Relaxed surfaces of Cu15Si4 (I-43d)

Miller indices refer to the conventional cell with roughly a = 9.7 Å. A slab's termination, or an adsorbate's site, needn't be the most stable one. Unless it was free, the lattice is the bulk crystal's, which may come from another functional.

A (111) slab with CO2H added as an adsorbate (1 C, 90 Cu, 1 H, 2 O and 24 Si atoms), relaxed in RPBE with the first 66 atoms held:
118
Lattice="13.9039 0 0 6.952 12.0412 0 0 0 22.31" pbc="T T F"
Cu 4.589 2.13 5.96
Cu 9.765 2.909 5.96
Cu 6.502 7.002 5.96
Cu 7.13 2.569 6.106
Cu 5.612 4.582 6.106
Cu 8.114 4.89 6.106
Cu 8.783 0.514 6.246
Cu 3.006 4.178 6.246
Cu 9.067 7.349 6.246
Si 6.296 0.299 6.387
Si 10.497 5.303 6.387
Si 4.063 6.439 6.387
Cu 15.503 6.182 6.679
Cu 11.506 7.565 6.679
Cu 14.702 10.335 6.679
Cu 13.068 5.544 6.858
Si 13.904 8.027 6.874
Cu 16.473 8.545 6.858
Cu 12.171 9.993 6.858
Cu 14.482 3.325 7.178
Cu 9.543 9.878 7.178
Cu 17.687 10.879 7.178
Cu 3.969 0.063 7.454
Cu 1.375 0.448 7.547
Cu 12.829 0.967 7.547
Cu 11.865 3.405 7.454
Cu 5.022 8.572 7.454
Cu 6.652 10.627 7.547
Si 10.462 1.301 7.75
Si 2.847 2.331 7.75
Si 7.547 8.41 7.75
Cu 5.386 2.051 8.249
Cu 9.435 3.639 8.249
Cu 6.035 6.351 8.249
Cu 7.821 1.505 8.314
Si 6.952 4.014 8.272
Cu 4.345 4.515 8.314
Cu 8.69 6.021 8.314
Cu 11.282 5.92 8.658
Cu 17.04 6.81 8.658
Cu 13.39 11.352 8.658
Cu 14.244 6.609 8.943
Cu 12.505 8.442 8.943
Cu 14.963 9.032 8.943
Cu 15.817 4.525 8.968
Cu 9.914 8.122 8.968
Cu 15.981 11.435 8.968
Si 13.291 4.368 9.274
Si 17.38 9.326 9.274
Si 11.041 10.388 9.274
Cu 14.758 2.298 9.523
Cu 8.515 10.153 9.523
Cu 18.439 11.632 9.523
Si 0 0 9.691
Cu 2.607 0.502 9.733
Cu 12.166 2.007 9.733
Cu 6.083 9.533 9.733
Cu 9.574 1.907 10.077
Cu 3.816 2.796 10.077
Cu 7.466 7.338 10.077
Cu 5.039 0.511 10.387
Cu 6.612 2.595 10.362
Cu 10.942 4.109 10.387
Cu 8.351 4.429 10.362
Cu 5.893 5.018 10.362
Cu 4.875 7.421 10.387
Si 7.568 0.355 10.821
Si 3.482 5.307 10.796
Si 9.821 6.365 10.805
Cu 12.328 6.179 10.906
Cu 16.29 7.598 10.914
Cu 13.114 10.33 10.935
Cu 14.774 5.475 11.092
Cu 11.283 8.574 11.102
Cu 15.716 10.05 11.097
Si 13.903 8.044 11.181
Cu 10.022 10.803 11.438
Cu 13.444 3.278 11.454
Cu 18.269 10.01 11.451
Cu 12.505 0.461 11.698
Cu 7.238 10.588 11.718
Cu 1.116 0.972 11.771
Cu 9.84 0.146 11.915
Cu 8.879 8.447 11.859
Cu 2.112 3.432 11.969
Si 3.579 1.37 12.32
Cu 8.456 2.198 12.348
Si 10.901 2.399 12.313
Si 6.368 8.23 12.31
Cu 4.595 3.611 12.357
Cu 7.787 6.236 12.359
Si 6.941 4.018 12.509
Cu 6.059 1.529 12.608
Cu 9.557 4.486 12.609
Cu 5.251 6.017 12.614
Cu 16.364 5.98 12.959
Cu 10.866 6.945 13.007
Cu 17.839 8.1 13.038
Cu 14.506 11.169 13.024
Cu 11.884 11.385 13.04
Cu 11.996 4.569 13.098
Cu 13.572 6.61 13.161
Cu 15.313 8.517 13.216
Cu 12.79 9.021 13.226
Si 14.363 4.403 13.543
Si 10.445 9.404 13.494
Si 16.883 10.314 13.508
Cu 13.001 2.188 13.608
Cu 19.397 10.051 13.699
Cu 9.406 11.627 13.703
Cu 11.382 0.236 13.903
Cu 7.994 9.62 13.887
Si 6.962 11.972 13.885
Cu 1.63 1.882 14.012
C 15.077 4.146 15.369
O 1.797 3.115 15.689
H 14.434 5.844 15.9
O 14.899 5.088 16.317

A (111) slab with C added as an adsorbate (1 C, 90 Cu and 24 Si atoms), relaxed in RPBE with the first 66 atoms held:
115
Lattice="13.9039 0 0 6.952 12.0412 0 0 0 22.31" pbc="T T F"
Cu 4.589 2.13 5.96
Cu 9.765 2.909 5.96
Cu 6.502 7.002 5.96
Cu 7.13 2.569 6.106
Cu 5.612 4.582 6.106
Cu 8.114 4.89 6.106
Cu 8.783 0.514 6.246
Cu 3.006 4.178 6.246
Cu 9.067 7.349 6.246
Si 6.296 0.299 6.387
Si 10.497 5.303 6.387
Si 4.063 6.439 6.387
Cu 15.503 6.182 6.679
Cu 11.506 7.565 6.679
Cu 14.702 10.335 6.679
Cu 13.068 5.544 6.858
Si 13.904 8.027 6.874
Cu 16.473 8.545 6.858
Cu 12.171 9.993 6.858
Cu 14.482 3.325 7.178
Cu 9.543 9.878 7.178
Cu 17.687 10.879 7.178
Cu 3.969 0.063 7.454
Cu 1.375 0.448 7.547
Cu 12.829 0.967 7.547
Cu 11.865 3.405 7.454
Cu 5.022 8.572 7.454
Cu 6.652 10.627 7.547
Si 10.462 1.301 7.75
Si 2.847 2.331 7.75
Si 7.547 8.41 7.75
Cu 5.386 2.051 8.249
Cu 9.435 3.639 8.249
Cu 6.035 6.351 8.249
Cu 7.821 1.505 8.314
Si 6.952 4.014 8.272
Cu 4.345 4.515 8.314
Cu 8.69 6.021 8.314
Cu 11.282 5.92 8.658
Cu 17.04 6.81 8.658
Cu 13.39 11.352 8.658
Cu 14.244 6.609 8.943
Cu 12.505 8.442 8.943
Cu 14.963 9.032 8.943
Cu 15.817 4.525 8.968
Cu 9.914 8.122 8.968
Cu 15.981 11.435 8.968
Si 13.291 4.368 9.274
Si 17.38 9.326 9.274
Si 11.041 10.388 9.274
Cu 14.758 2.298 9.523
Cu 8.515 10.153 9.523
Cu 18.439 11.632 9.523
Si 0 0 9.691
Cu 2.607 0.502 9.733
Cu 12.166 2.007 9.733
Cu 6.083 9.533 9.733
Cu 9.574 1.907 10.077
Cu 3.816 2.796 10.077
Cu 7.466 7.338 10.077
Cu 5.039 0.511 10.387
Cu 6.612 2.595 10.362
Cu 10.942 4.109 10.387
Cu 8.351 4.429 10.362
Cu 5.893 5.018 10.362
Cu 4.875 7.421 10.387
Si 7.568 0.374 10.736
Si 9.788 6.349 10.697
Si 3.486 5.327 10.768
Cu 12.306 6.168 10.904
Cu 16.323 7.573 10.926
Cu 13.106 10.344 10.911
Si 13.921 8.036 11.126
Cu 15.659 10.004 11.148
Cu 14.694 5.592 11.223
Cu 11.353 8.521 11.256
Cu 13.44 3.301 11.441
Cu 18.248 9.981 11.441
Cu 10.057 10.816 11.452
Cu 12.495 0.477 11.72
Cu 1.107 0.984 11.732
Cu 7.227 10.616 11.705
Cu 9.867 0.092 11.836
Cu 2.102 3.507 11.834
Cu 8.867 8.515 11.816
Si 3.544 1.442 12.283
Si 10.872 2.357 12.315
Si 6.407 8.236 12.321
Cu 8.414 2.074 12.372
Cu 4.559 3.681 12.375
Cu 7.877 6.243 12.376
Si 6.948 4.007 12.506
Cu 6 1.623 12.639
Cu 5.349 6.023 12.64
Cu 9.457 4.329 12.664
Cu 16.495 5.855 13.002
Cu 10.535 6.645 12.96
Cu 14.548 11.422 12.981
Cu 11.934 4.495 13.055
Cu 17.901 8.073 13.058
Cu 11.872 11.487 13.06
Cu 15.406 8.318 13.195
Cu 13.131 9.329 13.258
Cu 13.153 6.742 13.359
Si 14.338 4.455 13.471
Si 10.436 9.491 13.537
Si 16.848 10.274 13.481
C 11.67 8.087 13.612
Cu 12.932 2.218 13.662
Cu 19.411 10.086 13.667
Cu 9.374 11.823 13.694
Si 13.904 0.007 13.895
Cu 11.321 0.23 13.896
Cu 1.48 2.196 13.876
Cu 8.028 9.72 13.88

A (111) slab with C added as an adsorbate (1 C, 90 Cu and 24 Si atoms), relaxed in RPBE with the first 67 atoms held:
115
Lattice="13.9039 0 0 6.952 12.0412 0 0 0 22.31" pbc="T T F"
Si 0 0 5.893
Cu 11.337 0.246 5.902
Cu 1.497 2.1 5.902
Cu 8.023 9.695 5.902
Cu 12.931 2.229 6.108
Cu 19.412 10.084 6.108
Cu 9.369 11.769 6.108
Si 14.411 4.317 6.293
Si 10.437 9.444 6.293
Si 16.864 10.322 6.293
Cu 13.607 6.575 6.604
Cu 15.311 8.496 6.604
Cu 12.794 9.011 6.604
Cu 11.985 4.592 6.696
Cu 17.838 8.083 6.696
Cu 11.889 11.407 6.696
Cu 16.433 5.897 6.819
Cu 10.794 6.903 6.819
Cu 14.485 11.283 6.819
Cu 6.047 1.542 7.197
Cu 9.545 4.466 7.197
Cu 5.264 6.033 7.197
Si 6.952 4.014 7.317
Si 3.574 1.392 7.498
Cu 8.454 2.16 7.464
Si 10.911 2.4 7.498
Cu 4.595 3.639 7.464
Cu 7.806 6.242 7.464
Si 6.37 8.25 7.498
Cu 9.847 0.118 7.941
Cu 2.131 3.455 7.941
Cu 8.878 8.469 7.941
Cu 12.509 0.469 8.083
Cu 1.104 0.974 8.083
Cu 7.244 10.598 8.083
Cu 13.39 3.324 8.314
Cu 18.234 9.934 8.314
Cu 10.088 10.824 8.314
Cu 14.773 5.519 8.658
Si 13.904 8.027 8.699
Cu 11.297 8.529 8.658
Cu 15.642 10.034 8.658
Cu 12.341 6.139 8.867
Cu 16.321 7.618 8.867
Cu 13.05 10.326 8.867
Si 7.565 0.354 9.117
Si 3.476 5.313 9.117
Si 9.815 6.375 9.117
Cu 5.039 0.511 9.423
Cu 6.612 2.595 9.448
Cu 10.942 4.109 9.423
Cu 8.351 4.429 9.448
Cu 5.893 5.018 9.448
Cu 4.875 7.421 9.423
Cu 9.574 1.907 9.733
Cu 3.816 2.796 9.733
Cu 7.466 7.338 9.733
Si 0 0 10.119
Cu 2.607 0.502 10.077
Cu 12.166 2.007 10.077
Cu 6.083 9.533 10.077
Cu 14.758 2.298 10.286
Cu 8.515 10.153 10.286
Cu 18.439 11.632 10.286
Si 13.291 4.368 10.536
Si 17.38 9.326 10.536
Si 11.041 10.388 10.536
Cu 12.505 8.419 10.839
Cu 14.95 9.022 10.841
Cu 14.255 6.599 10.851
Cu 9.93 8.131 10.875
Cu 15.962 11.411 10.916
Cu 15.824 4.536 10.956
Cu 17.121 6.796 11.155
Cu 13.351 11.405 11.156
Cu 11.176 5.742 11.301
Cu 7.81 1.547 11.425
Cu 4.433 4.482 11.453
Cu 8.636 6.021 11.509
Cu 5.401 2.049 11.561
Cu 9.467 3.592 11.595
Si 6.989 4.029 11.58
Cu 6.013 6.381 11.553
Si 10.476 1.263 12.028
Si 7.445 8.466 11.965
Si 2.908 2.326 12.064
Cu 1.393 0.471 12.289
Cu 12.848 0.925 12.262
Cu 11.969 3.269 12.304
Cu 6.63 10.648 12.277
Cu 3.99 0.093 12.382
Cu 4.992 8.596 12.377
Cu 9.444 10.056 12.602
Cu 14.556 3.128 12.678
Cu 17.762 10.904 12.65
Cu 13.22 5.423 12.913
Si 13.884 7.991 12.915
Cu 16.459 8.618 12.908
Cu 12.087 9.948 12.88
Cu 14.59 10.298 13.137
C 10.036 6.135 13.174
Cu 15.577 6.263 13.156
Cu 11.537 7.494 13.165
Si 6.308 0.346 13.418
Si 4.101 6.45 13.443
Cu 8.753 0.437 13.473
Cu 3.064 4.217 13.523
Cu 8.977 7.697 13.487
Cu 7.231 2.615 13.687
Cu 5.726 4.633 13.683
Cu 8.33 4.94 13.735
Cu 6.508 7.061 13.843
Cu 4.659 2.187 13.864
Cu 9.82 2.721 13.896
Si 11.03 4.77 13.876

A (111) slab with C added as an adsorbate (1 C, 90 Cu and 24 Si atoms), relaxed in RPBE with the first 67 atoms held:
115
Lattice="13.9039 0 0 6.952 12.0412 0 0 0 22.31" pbc="T T F"
Si 0 0 5.893
Cu 11.337 0.246 5.902
Cu 1.497 2.1 5.902
Cu 8.023 9.695 5.902
Cu 12.931 2.229 6.108
Cu 19.412 10.084 6.108
Cu 9.369 11.769 6.108
Si 14.411 4.317 6.293
Si 10.437 9.444 6.293
Si 16.864 10.322 6.293
Cu 13.607 6.575 6.604
Cu 15.311 8.496 6.604
Cu 12.794 9.011 6.604
Cu 11.985 4.592 6.696
Cu 17.838 8.083 6.696
Cu 11.889 11.407 6.696
Cu 16.433 5.897 6.819
Cu 10.794 6.903 6.819
Cu 14.485 11.283 6.819
Cu 6.047 1.542 7.197
Cu 9.545 4.466 7.197
Cu 5.264 6.033 7.197
Si 6.952 4.014 7.317
Si 3.574 1.392 7.498
Cu 8.454 2.16 7.464
Si 10.911 2.4 7.498
Cu 4.595 3.639 7.464
Cu 7.806 6.242 7.464
Si 6.37 8.25 7.498
Cu 9.847 0.118 7.941
Cu 2.131 3.455 7.941
Cu 8.878 8.469 7.941
Cu 12.509 0.469 8.083
Cu 1.104 0.974 8.083
Cu 7.244 10.598 8.083
Cu 13.39 3.324 8.314
Cu 18.234 9.934 8.314
Cu 10.088 10.824 8.314
Cu 14.773 5.519 8.658
Si 13.904 8.027 8.699
Cu 11.297 8.529 8.658
Cu 15.642 10.034 8.658
Cu 12.341 6.139 8.867
Cu 16.321 7.618 8.867
Cu 13.05 10.326 8.867
Si 7.565 0.354 9.117
Si 3.476 5.313 9.117
Si 9.815 6.375 9.117
Cu 5.039 0.511 9.423
Cu 6.612 2.595 9.448
Cu 10.942 4.109 9.423
Cu 8.351 4.429 9.448
Cu 5.893 5.018 9.448
Cu 4.875 7.421 9.423
Cu 9.574 1.907 9.733
Cu 3.816 2.796 9.733
Cu 7.466 7.338 9.733
Si 0 0 10.119
Cu 2.607 0.502 10.077
Cu 12.166 2.007 10.077
Cu 6.083 9.533 10.077
Cu 14.758 2.298 10.286
Cu 8.515 10.153 10.286
Cu 18.439 11.632 10.286
Si 13.291 4.368 10.536
Si 17.38 9.326 10.536
Si 11.041 10.388 10.536
Cu 14.229 6.609 10.82
Cu 14.973 9.006 10.84
Cu 15.828 4.535 10.887
Cu 9.93 8.16 10.934
Cu 12.51 8.481 10.929
Cu 15.94 11.406 10.916
Cu 17.111 6.804 11.144
Cu 11.229 5.91 11.165
Cu 13.287 11.334 11.194
Cu 7.79 1.519 11.419
Cu 4.398 4.471 11.456
Cu 8.627 6.017 11.496
Cu 5.981 6.36 11.54
Cu 5.383 2.045 11.565
Cu 9.448 3.643 11.56
Si 6.964 4.02 11.59
Si 10.454 1.296 12.041
Si 7.512 8.38 12
Si 2.855 2.348 12.076
Cu 3.941 0.102 12.339
Cu 1.351 0.492 12.273
Cu 12.806 0.934 12.264
Cu 11.884 3.355 12.341
Cu 6.684 10.62 12.281
Cu 5.019 8.573 12.377
Cu 14.508 3.273 12.647
Cu 17.747 10.879 12.624
Cu 9.273 10.082 12.762
Cu 13.119 5.476 12.887
Si 14.012 7.931 12.921
Cu 16.469 8.547 12.95
Cu 15.582 6.117 13.084
Cu 11.994 10.004 13.109
Cu 14.593 10.282 13.12
Si 6.309 0.308 13.432
Si 10.574 5.239 13.437
Si 4.125 6.448 13.425
Cu 11.72 7.451 13.404
Cu 8.76 0.466 13.488
Cu 9.215 7.447 13.527
Cu 3.103 4.171 13.582
C 10.501 8.901 13.592
Cu 7.183 2.576 13.675
Cu 5.675 4.595 13.697
Cu 8.212 4.917 13.749
Cu 9.786 2.868 13.845
Cu 6.627 6.98 13.801
Cu 4.635 2.126 13.871

A (111) slab with C added as an adsorbate (1 C, 90 Cu and 24 Si atoms), relaxed in RPBE with the first 66 atoms held:
115
Lattice="13.9039 0 0 6.952 12.0412 0 0 0 22.31" pbc="T T F"
Cu 4.589 2.13 5.96
Cu 9.765 2.909 5.96
Cu 6.502 7.002 5.96
Cu 7.13 2.569 6.106
Cu 5.612 4.582 6.106
Cu 8.114 4.89 6.106
Cu 8.783 0.514 6.246
Cu 3.006 4.178 6.246
Cu 9.067 7.349 6.246
Si 6.296 0.299 6.387
Si 10.497 5.303 6.387
Si 4.063 6.439 6.387
Cu 15.503 6.182 6.679
Cu 11.506 7.565 6.679
Cu 14.702 10.335 6.679
Cu 13.068 5.544 6.858
Si 13.904 8.027 6.874
Cu 16.473 8.545 6.858
Cu 12.171 9.993 6.858
Cu 14.482 3.325 7.178
Cu 9.543 9.878 7.178
Cu 17.687 10.879 7.178
Cu 3.969 0.063 7.454
Cu 1.375 0.448 7.547
Cu 12.829 0.967 7.547
Cu 11.865 3.405 7.454
Cu 5.022 8.572 7.454
Cu 6.652 10.627 7.547
Si 10.462 1.301 7.75
Si 2.847 2.331 7.75
Si 7.547 8.41 7.75
Cu 5.386 2.051 8.249
Cu 9.435 3.639 8.249
Cu 6.035 6.351 8.249
Cu 7.821 1.505 8.314
Si 6.952 4.014 8.272
Cu 4.345 4.515 8.314
Cu 8.69 6.021 8.314
Cu 11.282 5.92 8.658
Cu 17.04 6.81 8.658
Cu 13.39 11.352 8.658
Cu 14.244 6.609 8.943
Cu 12.505 8.442 8.943
Cu 14.963 9.032 8.943
Cu 15.817 4.525 8.968
Cu 9.914 8.122 8.968
Cu 15.981 11.435 8.968
Si 13.291 4.368 9.274
Si 17.38 9.326 9.274
Si 11.041 10.388 9.274
Cu 14.758 2.298 9.523
Cu 8.515 10.153 9.523
Cu 18.439 11.632 9.523
Si 0 0 9.691
Cu 2.607 0.502 9.733
Cu 12.166 2.007 9.733
Cu 6.083 9.533 9.733
Cu 9.574 1.907 10.077
Cu 3.816 2.796 10.077
Cu 7.466 7.338 10.077
Cu 5.039 0.511 10.387
Cu 6.612 2.595 10.362
Cu 10.942 4.109 10.387
Cu 8.351 4.429 10.362
Cu 5.893 5.018 10.362
Cu 4.875 7.421 10.387
Si 3.437 5.194 10.698
Si 7.569 0.356 10.814
Si 9.82 6.37 10.791
Cu 12.296 6.192 10.937
Cu 16.228 7.564 10.946
Cu 13.119 10.336 10.944
Cu 14.698 5.407 11.109
Cu 11.298 8.594 11.097
Cu 15.714 10.053 11.095
Si 13.87 8.032 11.202
Cu 13.424 3.227 11.466
Cu 18.277 10.034 11.456
Cu 10.027 10.837 11.454
Cu 12.523 0.493 11.726
Cu 1.132 0.957 11.73
Cu 7.24 10.61 11.721
Cu 8.914 8.519 11.824
Cu 9.857 0.129 11.901
Cu 2.14 3.413 11.94
C 3.661 6.326 12.166
Si 3.596 1.388 12.332
Si 10.909 2.385 12.29
Cu 4.687 3.593 12.328
Si 6.475 8.268 12.288
Cu 8.463 2.153 12.375
Cu 7.943 6.29 12.401
Si 7.024 4.039 12.521
Cu 6.081 1.499 12.62
Cu 9.545 4.429 12.615
Cu 5.526 6.016 12.713
Cu 11.96 4.569 13.039
Cu 10.809 6.965 13.004
Cu 17.833 8.075 13.007
Cu 14.504 11.192 13.021
Cu 11.871 11.399 13.076
Cu 15.974 5.969 13.247
Cu 13.496 6.575 13.233
Cu 15.238 8.58 13.219
Cu 12.743 9.017 13.238
Si 10.424 9.47 13.521
Si 16.893 10.296 13.516
Si 14.307 4.267 13.555
Cu 12.881 2.219 13.723
Cu 19.402 9.998 13.699
Cu 9.368 11.766 13.708
Cu 11.372 0.185 13.915
Cu 1.435 2.061 13.945
Cu 8.024 9.686 13.903
Si 6.932 12.001 13.901

A (111) slab (90 Cu and 24 Si atoms), relaxed in RPBE with the first 66 atoms held:
114
Lattice="13.9039 0 0 6.952 12.0412 0 0 0 22.31" pbc="T T F"
Cu 4.589 2.13 5.96
Cu 9.765 2.909 5.96
Cu 6.502 7.002 5.96
Cu 7.13 2.569 6.106
Cu 5.612 4.582 6.106
Cu 8.114 4.89 6.106
Cu 8.783 0.514 6.246
Cu 3.006 4.178 6.246
Cu 9.067 7.349 6.246
Si 6.296 0.299 6.387
Si 10.497 5.303 6.387
Si 4.063 6.439 6.387
Cu 15.503 6.182 6.679
Cu 11.506 7.565 6.679
Cu 14.702 10.335 6.679
Cu 13.068 5.544 6.858
Si 13.904 8.027 6.874
Cu 16.473 8.545 6.858
Cu 12.171 9.993 6.858
Cu 14.482 3.325 7.178
Cu 9.543 9.878 7.178
Cu 17.687 10.879 7.178
Cu 3.969 0.063 7.454
Cu 1.375 0.448 7.547
Cu 12.829 0.967 7.547
Cu 11.865 3.405 7.454
Cu 5.022 8.572 7.454
Cu 6.652 10.627 7.547
Si 10.462 1.301 7.75
Si 2.847 2.331 7.75
Si 7.547 8.41 7.75
Cu 5.386 2.051 8.249
Cu 9.435 3.639 8.249
Cu 6.035 6.351 8.249
Cu 7.821 1.505 8.314
Si 6.952 4.014 8.272
Cu 4.345 4.515 8.314
Cu 8.69 6.021 8.314
Cu 11.282 5.92 8.658
Cu 17.04 6.81 8.658
Cu 13.39 11.352 8.658
Cu 14.244 6.609 8.943
Cu 12.505 8.442 8.943
Cu 14.963 9.032 8.943
Cu 15.817 4.525 8.968
Cu 9.914 8.122 8.968
Cu 15.981 11.435 8.968
Si 13.291 4.368 9.274
Si 17.38 9.326 9.274
Si 11.041 10.388 9.274
Cu 14.758 2.298 9.523
Cu 8.515 10.153 9.523
Cu 18.439 11.632 9.523
Si 0 0 9.691
Cu 2.607 0.502 9.733
Cu 12.166 2.007 9.733
Cu 6.083 9.533 9.733
Cu 9.574 1.907 10.077
Cu 3.816 2.796 10.077
Cu 7.466 7.338 10.077
Cu 5.039 0.511 10.387
Cu 6.612 2.595 10.362
Cu 10.942 4.109 10.387
Cu 8.351 4.429 10.362
Cu 5.893 5.018 10.362
Cu 4.875 7.421 10.387
Si 7.563 0.355 10.824
Si 3.478 5.314 10.82
Si 9.813 6.372 10.818
Cu 12.308 6.206 10.937
Cu 16.28 7.558 10.939
Cu 13.124 10.32 10.935
Cu 14.727 5.451 11.099
Cu 11.26 8.601 11.099
Cu 15.725 10.034 11.097
Si 13.904 8.026 11.208
Cu 13.433 3.251 11.455
Cu 18.276 10.016 11.456
Cu 10 10.823 11.455
Cu 12.511 0.489 11.724
Cu 1.116 0.965 11.724
Cu 7.226 10.593 11.725
Cu 9.848 0.138 11.896
Cu 2.144 3.446 11.894
Cu 8.859 8.464 11.892
Si 3.584 1.39 12.309
Si 10.905 2.412 12.312
Si 6.359 8.242 12.309
Cu 8.464 2.186 12.359
Cu 4.61 3.618 12.361
Cu 7.777 6.243 12.366
Si 6.951 4.015 12.506
Cu 6.062 1.531 12.613
Cu 9.541 4.487 12.617
Cu 5.243 6.026 12.611
Cu 11.997 4.593 13.043
Cu 16.33 5.921 13.016
Cu 10.845 6.971 13.011
Cu 17.825 8.099 13.037
Cu 14.511 11.183 13.017
Cu 11.878 11.39 13.041
Cu 13.617 6.568 13.219
Cu 15.302 8.529 13.216
Cu 12.772 8.997 13.22
Si 14.394 4.306 13.507
Si 10.428 9.463 13.507
Si 16.882 10.318 13.509
Cu 12.916 2.242 13.7
Cu 19.408 10.066 13.701
Cu 9.381 11.776 13.697
Si 13.902 0.001 13.907
Cu 11.36 0.236 13.913
Cu 1.476 2.087 13.912
Cu 8.018 9.716 13.913
